Relaxed surfaces of PtTe (P-3m1)

Miller indices refer to the conventional cell with roughly a = 3.9 Å, c = 21.0 Å. A slab's termination, or an adsorbate's site, needn't be the most stable one. Unless it was free, the lattice is the bulk crystal's, which may come from another functional.

A (0001) slab (6 Pt and 6 Te atoms), relaxed in r2SCAN+D4 with the first 4 atoms held:
12
Lattice="3.9536 0 0 -1.9768 3.4239 0 0 0 32.1162" pbc="T T F"
Te 0 2.283 13.906
Pt 0 0 15.149
Pt 1.977 1.141 16.637
Te 0 2.283 17.881
Te 1.977 1.141 7.142
Pt 0 2.283 8.384
Pt 0 0 9.877
Te 1.977 1.141 11.131
Te 0 0 20.95
Pt 0 2.283 22.214
Pt 1.977 1.141 23.71
Te 0 0 24.948

A (0001) slab (6 Pt and 6 Te atoms), relaxed in r2SCAN+D4:
12
Lattice="3.9536 0 0 -1.9768 3.4239 0 0 0 32.4268" pbc="T T F"
Te 0 2.283 7.155
Pt 0 0 8.398
Pt 1.977 1.141 9.896
Te 0 2.283 11.148
Te 0 0 14.215
Pt 0 2.283 15.474
Pt 1.977 1.141 16.953
Te 0 0 18.212
Te 1.977 1.141 21.279
Pt 0 2.283 22.531
Pt 0 0 24.029
Te 1.977 1.141 25.272
